Relaxed crystal structures

CaBeAs2 (Fmm2), relaxed in r2SCAN:
{"group": "Fmm2", "cell": {"a": 5.468, "b": 20.716, "c": 5.413}, "sites": [["Ca", "8c", 0, 0.1129, 0], ["Be", "8b", 0.25, 0.25, 0.2502], ["As", "8c", 0, 0.1851, 0.5002], ["As", "8d", 0.2255, 0, 0.2678]]}

CaNiAs2 (P21/m), relaxed in r2SCAN:
{"group": "P2_1/m", "cell": {"a": 4.031, "b": 3.933, "c": 9.777, "beta": 88.34}, "sites": [["Ca", "2e", 0.2705, 0.25, 0.2401], ["Ni", "2e", 0.7461, 0.25, 0.5031], ["As", "2e", 0.2373, 0.25, 0.6257], ["As", "2e", 0.8008, 0.25, 0.007]]}

CaPd5As2 (Immm), relaxed in r2SCAN:
{"group": "Immm", "cell": {"a": 4.062, "b": 7.231, "c": 9.591}, "sites": [["Ca", "2a", 0, 0, 0], ["Pd", "2d", 0.5, 0, 0.5], ["Pd", "8l", 0, 0.1932, 0.3501], ["As", "4j", 0.5, 0, 0.2476]]}

CaPd5As2 (I4/mmm), relaxed in r2SCAN:
{"group": "I4/mmm", "cell": {"a": 4.785, "c": 11.943}, "sites": [["Ca", "2a", 0, 0, 0], ["Pd", "2b", 0, 0, 0.5], ["Pd", "8g", 0, 0.5, 0.1338], ["As", "4e", 0, 0, 0.2904]]}

CaPd5Ga2 (I4/mmm), no spin, relaxed in r2SCAN:
{"group": "I4/mmm", "cell": {"a": 4.169, "c": 14.681}, "sites": [["Ca", "2a", 0, 0, 0], ["Pd", "2b", 0, 0, 0.5], ["Pd", "8g", 0, 0.5, 0.1451], ["Ga", "4e", 0, 0, 0.2526]]}
